Relaxed structures from a DFT study of HNMe2 adsorbed on hydroxylated wurtzite ZnO(10-10), with 3.0 terminal OH, 3.0 bridging OH and 3.0 H2O per nm²

They can include metastable forms and reference structures, such as a clean host or a free molecule. Learned potentials proposed many of the starting structures, and made any amorphous part.

A slab (C2H39NO80Zn64), relaxed in r2SCAN+rVV10 with the first 88 atoms held:
186
Lattice="12.9027 0 0 0 10.3924 0 0 0 35" pbc="T T F"
H 1.854 4.167 5.003
H 8.318 4.17 5.008
H 1.847 9.373 5
H 8.319 9.37 5.009
H 6.069 4.037 5.57
H 12.515 4.037 5.569
H 6.075 9.238 5.571
H 12.517 9.236 5.568
O 1.286 4.003 5.761
O 5.088 4.026 5.765
O 7.744 4.007 5.762
O 11.533 4.026 5.764
O 1.282 9.206 5.76
O 5.092 9.226 5.764
O 7.747 9.205 5.763
O 11.533 9.224 5.76
H 4.942 3.122 6.176
H 11.389 3.121 6.174
H 4.946 8.321 6.171
H 11.388 8.32 6.169
H 1.544 2.453 6.562
H 7.999 2.456 6.565
H 1.546 7.647 6.561
H 8.002 7.651 6.565
O 4.84 1.925 7.349
O 11.291 1.925 7.347
Zn 1.596 5.087 7.326
Zn 8.048 5.091 7.327
O 4.841 7.121 7.347
O 11.292 7.121 7.347
Zn 1.595 10.286 7.326
Zn 8.048 10.287 7.33
Zn 4.858 0.016 7.388
Zn 11.307 0.016 7.384
O 1.598 1.899 7.387
O 8.049 1.902 7.389
Zn 4.857 5.213 7.388
Zn 11.308 5.212 7.388
O 1.599 7.095 7.386
O 8.051 7.097 7.39
Zn 3.285 2.573 8.286
Zn 6.37 2.577 8.334
Zn 9.738 2.574 8.288
Zn 12.822 2.575 8.333
O 3.223 4.545 8.29
O 9.675 4.546 8.292
Zn 3.287 7.769 8.285
Zn 6.372 7.772 8.333
Zn 9.739 7.77 8.288
Zn 12.823 7.772 8.332
O 3.223 9.742 8.289
O 9.676 9.742 8.292
O 0.008 4.541 8.365
O 6.46 4.542 8.366
O 0.007 9.737 8.365
O 6.46 9.737 8.367
O 3.217 1.942 10.145
O 9.669 1.943 10.146
O 3.217 7.139 10.144
O 9.669 7.139 10.147
O 0 1.941 10.18
O 6.451 1.942 10.181
Zn 0.002 5.164 10.217
Zn 3.221 5.161 10.169
Zn 6.453 5.164 10.218
Zn 9.673 5.161 10.171
O 0 7.138 10.18
O 6.451 7.138 10.181
Zn 0.001 10.359 10.217
Zn 3.221 10.357 10.169
Zn 6.452 10.36 10.218
Zn 9.673 10.357 10.171
Zn 1.617 2.58 11.08
Zn 4.825 2.575 11.082
Zn 8.068 2.58 11.08
Zn 11.278 2.576 11.082
O 1.624 4.546 11.136
O 4.824 4.545 11.131
O 8.075 4.546 11.136
O 11.277 4.545 11.132
Zn 1.617 7.777 11.079
Zn 4.826 7.771 11.081
Zn 8.068 7.777 11.08
Zn 11.279 7.772 11.082
O 1.623 9.742 11.136
O 4.824 9.74 11.131
O 8.075 9.743 11.136
O 11.276 9.74 11.132
O 8.059 1.962 12.948
O 1.598 1.956 12.954
O 4.844 1.957 12.954
O 11.305 1.961 12.963
Zn 1.606 5.185 12.99
Zn 4.843 5.186 12.979
Zn 8.061 5.195 12.985
Zn 11.291 5.182 12.98
O 1.597 7.158 12.953
O 4.845 7.158 12.954
O 8.045 7.163 12.954
O 11.288 7.155 12.952
Zn 1.61 10.381 12.996
Zn 4.831 10.378 12.991
Zn 8.053 10.386 12.99
Zn 11.296 10.382 12.987
Zn 0.008 2.558 13.942
Zn 3.217 2.561 13.885
Zn 6.454 2.586 13.896
Zn 9.675 2.587 13.872
O 3.226 4.537 13.878
O 12.898 4.535 13.907
O 6.456 4.564 13.924
O 9.671 4.56 13.903
Zn 3.219 7.796 13.863
Zn 6.447 7.782 13.918
Zn 9.667 7.78 13.874
Zn 12.893 7.793 13.897
O 0 9.768 13.946
O 3.219 9.764 13.933
O 6.447 9.758 13.934
O 9.671 9.752 13.898
Zn 9.748 0.001 15.737
O 3.216 1.946 15.74
O 9.677 1.966 15.721
Zn 3.316 5.191 15.71
Zn 9.749 5.195 15.748
O 3.237 7.153 15.702
O 9.655 7.16 15.724
O 0.039 1.961 15.845
O 6.461 1.967 15.766
Zn 6.393 5.209 15.777
Zn 12.806 5.181 15.752
O 12.858 7.149 15.758
O 6.445 7.18 15.802
Zn 3.251 10.368 15.814
Zn 6.359 10.389 15.793
Zn 12.873 10.369 15.832
O 1.613 4.574 16.601
Zn 8.077 2.513 16.741
Zn 11.28 2.632 16.709
Zn 4.837 2.657 16.653
O 8.069 4.522 16.69
O 11.277 4.541 16.738
O 4.84 4.564 16.718
Zn 1.61 7.659 16.676
Zn 4.809 7.849 16.703
Zn 11.259 7.84 16.689
O 1.609 9.647 16.717
O 8.065 9.723 16.685
O 11.275 9.749 16.738
Zn 1.653 2.562 16.782
Zn 8.073 7.719 16.764
O 4.823 9.759 16.778
H 1.662 5.136 17.427
H 8.123 5.07 17.516
H 8.111 10.283 17.506
H 1.591 9.806 17.787
H 11.123 0.536 17.868
H 4.734 0.633 17.947
H 4.715 5.735 17.879
H 11.194 5.742 17.897
O 8.351 1.436 18.317
O 10.993 1.433 18.312
O 4.705 1.552 18.338
O 1.869 6.574 18.273
O 4.555 6.631 18.313
O 8.399 6.639 18.329
O 11.056 6.645 18.317
H 10.01 1.462 18.504
H 3.577 6.626 18.495
H 10.074 6.66 18.515
H 3.744 1.752 18.575
O 2.185 2.226 18.6
H 7.747 1.599 19.046
H 1.205 6.675 18.961
H 7.832 6.8 19.087
H 2.039 2.992 19.162
H 1.651 0.616 19.279
N 1.567 9.983 19.264
H 3.645 9.709 19.403
H 12.394 10.159 19.482
H 0.113 8.514 19.67
H 2.675 8.312 19.873
C 2.737 9.399 19.92
C 0.311 9.567 19.885
H 0.332 9.695 20.975
H 2.808 9.701 20.972

A slab (C2H39NO80Zn64), relaxed in r2SCAN+rVV10 with the first 88 atoms held:
186
Lattice="12.9027 0 0 0 10.3924 0 0 0 35" pbc="T T F"
H 1.854 4.167 5.003
H 8.318 4.17 5.008
H 1.847 9.373 5
H 8.319 9.37 5.009
H 6.069 4.037 5.57
H 12.515 4.037 5.569
H 6.075 9.238 5.571
H 12.517 9.236 5.568
O 1.286 4.003 5.761
O 5.088 4.026 5.765
O 7.744 4.007 5.762
O 11.533 4.026 5.764
O 1.282 9.206 5.76
O 5.092 9.226 5.764
O 7.747 9.205 5.763
O 11.533 9.224 5.76
H 4.942 3.122 6.176
H 11.389 3.121 6.174
H 4.946 8.321 6.171
H 11.388 8.32 6.169
H 1.544 2.453 6.562
H 7.999 2.456 6.565
H 1.546 7.647 6.561
H 8.002 7.651 6.565
O 4.84 1.925 7.349
O 11.291 1.925 7.347
Zn 1.596 5.087 7.326
Zn 8.048 5.091 7.327
O 4.841 7.121 7.347
O 11.292 7.121 7.347
Zn 1.595 10.286 7.326
Zn 8.048 10.287 7.33
Zn 4.858 0.016 7.388
Zn 11.307 0.016 7.384
O 1.598 1.899 7.387
O 8.049 1.902 7.389
Zn 4.857 5.213 7.388
Zn 11.308 5.212 7.388
O 1.599 7.095 7.386
O 8.051 7.097 7.39
Zn 3.285 2.573 8.286
Zn 6.37 2.577 8.334
Zn 9.738 2.574 8.288
Zn 12.822 2.575 8.333
O 3.223 4.545 8.29
O 9.675 4.546 8.292
Zn 3.287 7.769 8.285
Zn 6.372 7.772 8.333
Zn 9.739 7.77 8.288
Zn 12.823 7.772 8.332
O 3.223 9.742 8.289
O 9.676 9.742 8.292
O 0.008 4.541 8.365
O 6.46 4.542 8.366
O 0.007 9.737 8.365
O 6.46 9.737 8.367
O 3.217 1.942 10.145
O 9.669 1.943 10.146
O 3.217 7.139 10.144
O 9.669 7.139 10.147
O 0 1.941 10.18
O 6.451 1.942 10.181
Zn 0.002 5.164 10.217
Zn 3.221 5.161 10.169
Zn 6.453 5.164 10.218
Zn 9.673 5.161 10.171
O 0 7.138 10.18
O 6.451 7.138 10.181
Zn 0.001 10.359 10.217
Zn 3.221 10.357 10.169
Zn 6.452 10.36 10.218
Zn 9.673 10.357 10.171
Zn 1.617 2.58 11.08
Zn 4.825 2.575 11.082
Zn 8.068 2.58 11.08
Zn 11.278 2.576 11.082
O 1.624 4.546 11.136
O 4.824 4.545 11.131
O 8.075 4.546 11.136
O 11.277 4.545 11.132
Zn 1.617 7.777 11.079
Zn 4.826 7.771 11.081
Zn 8.068 7.777 11.08
Zn 11.279 7.772 11.082
O 1.623 9.742 11.136
O 4.824 9.74 11.131
O 8.075 9.743 11.136
O 11.276 9.74 11.132
O 1.598 1.963 12.952
O 4.842 1.961 12.957
O 8.048 1.962 12.952
O 11.293 1.96 12.956
Zn 1.607 5.192 12.989
Zn 4.838 5.185 12.984
Zn 8.056 5.193 12.987
Zn 11.292 5.184 12.984
O 1.593 7.16 12.952
O 4.84 7.157 12.956
O 8.051 7.162 12.956
O 11.293 7.155 12.957
Zn 1.607 10.386 12.988
Zn 4.844 10.382 12.981
Zn 8.06 10.386 12.989
Zn 11.291 10.38 12.982
Zn 3.217 2.589 13.874
Zn 6.449 2.582 13.916
Zn 9.667 2.583 13.875
Zn 12.9 2.583 13.913
O 0.001 4.559 13.927
O 3.22 4.56 13.905
O 6.451 4.559 13.926
O 9.67 4.556 13.9
Zn 3.212 7.779 13.879
Zn 6.446 7.777 13.914
Zn 9.672 7.776 13.886
Zn 12.897 7.772 13.924
O 9.673 9.749 13.902
O 0 9.751 13.922
O 3.224 9.752 13.892
O 6.454 9.756 13.929
O 9.659 1.948 15.72
O 3.212 1.961 15.721
Zn 9.746 5.201 15.741
O 3.198 7.166 15.727
O 9.671 7.167 15.74
Zn 3.313 10.39 15.732
Zn 9.75 10.374 15.746
O 6.445 1.965 15.794
O 12.897 1.955 15.787
Zn 3.29 5.202 15.753
Zn 6.377 5.191 15.785
Zn 12.836 5.196 15.787
O 6.439 7.164 15.793
O 12.891 7.167 15.803
Zn 6.384 10.384 15.788
Zn 12.833 10.375 15.776
Zn 1.619 2.517 16.747
Zn 4.813 2.64 16.695
Zn 11.265 2.625 16.685
O 1.613 4.515 16.69
O 4.827 4.548 16.733
O 8.068 4.514 16.684
O 11.279 4.53 16.712
Zn 4.803 7.829 16.7
O 1.633 9.723 16.67
O 4.833 9.74 16.737
O 8.07 9.711 16.697
O 11.284 9.737 16.744
Zn 8.074 2.508 16.755
Zn 1.606 7.714 16.794
Zn 8.068 7.702 16.757
Zn 11.283 7.818 16.762
H 1.662 5.082 17.513
H 8.108 5.07 17.509
H 1.69 10.286 17.486
H 8.12 10.268 17.519
H 4.726 0.543 17.901
H 11.154 0.539 17.871
H 4.721 5.746 17.919
H 11.139 5.674 17.878
O 1.91 1.428 18.317
O 4.58 1.446 18.317
O 8.384 1.431 18.327
O 11.036 1.437 18.312
O 1.92 6.577 18.316
O 4.566 6.648 18.328
O 8.336 6.612 18.325
O 10.988 6.567 18.317
H 3.598 1.46 18.504
H 10.055 1.464 18.517
H 3.581 6.648 18.518
H 10.007 6.585 18.505
H 0.029 9.787 18.733
H 1.29 6.826 19.001
H 1.369 1.631 19.085
H 7.808 1.596 19.078
H 7.747 6.77 19.067
N 0.084 9.005 19.376
H 10.893 8.971 19.458
H 2.151 9.269 19.653
C 11.744 8.971 20.14
C 1.239 9.191 20.247
H 11.702 8.052 20.727
H 11.641 9.83 20.821
H 1.338 8.324 20.906
H 1.162 10.084 20.887

A slab (C2H39NO80Zn64), relaxed in r2SCAN+rVV10 with the first 88 atoms held:
186
Lattice="12.9027 0 0 0 10.3924 0 0 0 35" pbc="T T F"
H 1.854 4.167 5.003
H 8.318 4.17 5.008
H 1.847 9.373 5
H 8.319 9.37 5.009
H 6.069 4.037 5.57
H 12.515 4.037 5.569
H 6.075 9.238 5.571
H 12.517 9.236 5.568
O 1.286 4.003 5.761
O 5.088 4.026 5.765
O 7.744 4.007 5.762
O 11.533 4.026 5.764
O 1.282 9.206 5.76
O 5.092 9.226 5.764
O 7.747 9.205 5.763
O 11.533 9.224 5.76
H 4.942 3.122 6.176
H 11.389 3.121 6.174
H 4.946 8.321 6.171
H 11.388 8.32 6.169
H 1.544 2.453 6.562
H 7.999 2.456 6.565
H 1.546 7.647 6.561
H 8.002 7.651 6.565
O 4.84 1.925 7.349
O 11.291 1.925 7.347
Zn 1.596 5.087 7.326
Zn 8.048 5.091 7.327
O 4.841 7.121 7.347
O 11.292 7.121 7.347
Zn 1.595 10.286 7.326
Zn 8.048 10.287 7.33
Zn 4.858 0.016 7.388
Zn 11.307 0.016 7.384
O 1.598 1.899 7.387
O 8.049 1.902 7.389
Zn 4.857 5.213 7.388
Zn 11.308 5.212 7.388
O 1.599 7.095 7.386
O 8.051 7.097 7.39
Zn 3.285 2.573 8.286
Zn 6.37 2.577 8.334
Zn 9.738 2.574 8.288
Zn 12.822 2.575 8.333
O 3.223 4.545 8.29
O 9.675 4.546 8.292
Zn 3.287 7.769 8.285
Zn 6.372 7.772 8.333
Zn 9.739 7.77 8.288
Zn 12.823 7.772 8.332
O 3.223 9.742 8.289
O 9.676 9.742 8.292
O 0.008 4.541 8.365
O 6.46 4.542 8.366
O 0.007 9.737 8.365
O 6.46 9.737 8.367
O 3.217 1.942 10.145
O 9.669 1.943 10.146
O 3.217 7.139 10.144
O 9.669 7.139 10.147
O 0 1.941 10.18
O 6.451 1.942 10.181
Zn 0.002 5.164 10.217
Zn 3.221 5.161 10.169
Zn 6.453 5.164 10.218
Zn 9.673 5.161 10.171
O 0 7.138 10.18
O 6.451 7.138 10.181
Zn 0.001 10.359 10.217
Zn 3.221 10.357 10.169
Zn 6.452 10.36 10.218
Zn 9.673 10.357 10.171
Zn 1.617 2.58 11.08
Zn 4.825 2.575 11.082
Zn 8.068 2.58 11.08
Zn 11.278 2.576 11.082
O 1.624 4.546 11.136
O 4.824 4.545 11.131
O 8.075 4.546 11.136
O 11.277 4.545 11.132
Zn 1.617 7.777 11.079
Zn 4.826 7.771 11.081
Zn 8.068 7.777 11.08
Zn 11.279 7.772 11.082
O 1.623 9.742 11.136
O 4.824 9.74 11.131
O 8.075 9.743 11.136
O 11.276 9.74 11.132
O 4.838 1.956 12.944
O 1.592 1.966 12.951
O 8.079 1.967 12.962
O 11.284 1.956 12.969
Zn 1.603 5.193 12.985
Zn 4.833 5.193 12.974
Zn 8.074 5.189 12.988
Zn 11.285 5.183 12.985
O 1.595 7.161 12.951
O 4.841 7.162 12.956
O 8.06 7.159 12.953
O 11.284 7.159 12.961
Zn 1.604 10.391 12.985
Zn 4.842 10.378 12.982
Zn 8.07 10.39 12.991
Zn 11.283 10.374 12.994
Zn 3.216 2.587 13.857
Zn 6.455 2.592 13.872
Zn 9.682 2.559 13.947
Zn 12.892 2.574 13.925
O 9.675 4.532 13.902
O 0.001 4.552 13.913
O 3.219 4.559 13.897
O 6.448 4.568 13.899
Zn 3.213 7.784 13.868
Zn 6.456 7.774 13.907
Zn 9.666 7.799 13.893
Zn 12.894 7.784 13.912
O 6.457 9.748 13.913
O 0.006 9.759 13.927
O 3.219 9.755 13.9
O 9.666 9.773 13.943
O 3.218 1.959 15.706
O 6.437 1.957 15.723
Zn 3.301 5.201 15.736
Zn 6.363 5.204 15.75
Zn 9.75 5.18 15.742
O 9.643 7.146 15.732
O 3.214 7.165 15.72
Zn 3.302 10.39 15.738
Zn 12.816 0.006 15.788
O 0.004 1.976 15.805
O 9.685 1.964 15.84
Zn 12.833 5.176 15.767
O 0.002 7.147 15.779
O 6.445 7.174 15.79
Zn 6.395 10.383 15.764
Zn 9.76 10.38 15.823
Zn 4.837 2.64 16.646
O 8.042 4.516 16.619
Zn 1.645 2.529 16.729
O 1.625 4.533 16.686
O 4.83 4.548 16.723
O 11.287 4.552 16.715
Zn 1.614 7.695 16.741
Zn 4.817 7.835 16.694
Zn 11.267 7.804 16.689
O 1.627 9.715 16.704
O 4.838 9.744 16.722
O 8.056 9.717 16.737
O 11.305 9.695 16.704
Zn 8.033 2.503 16.771
Zn 11.268 2.624 16.822
Zn 8.07 7.693 16.779
H 8.081 5.034 17.457
H 1.675 5.098 17.504
H 1.675 10.195 17.556
H 8.011 10.277 17.556
H 4.76 0.52 17.833
H 4.731 5.742 17.9
H 11.158 5.697 17.871
O 4.639 1.428 18.268
O 1.921 6.629 18.324
O 4.586 6.644 18.316
O 11.034 6.601 18.311
O 1.961 1.531 18.367
O 7.807 1.521 18.402
O 8.314 6.602 18.364
H 12.674 1.427 18.452
H 3.657 1.461 18.454
H 10.067 6.626 18.535
H 3.606 6.657 18.513
H 6.883 1.512 18.679
N 11.818 1.939 18.677
H 10.761 0.135 18.751
H 12.897 3.726 19.002
H 1.335 6.794 19.067
H 7.724 6.848 19.083
H 1.738 1.955 19.2
H 8.5 3.001 19.228
C 10.929 0.999 19.392
O 9.123 3.74 19.404
H 8.622 4.562 19.361
C 12.21 3.07 19.542
H 9.983 1.484 19.612
H 11.317 3.635 19.799
H 11.396 0.678 20.329
H 12.688 2.71 20.46
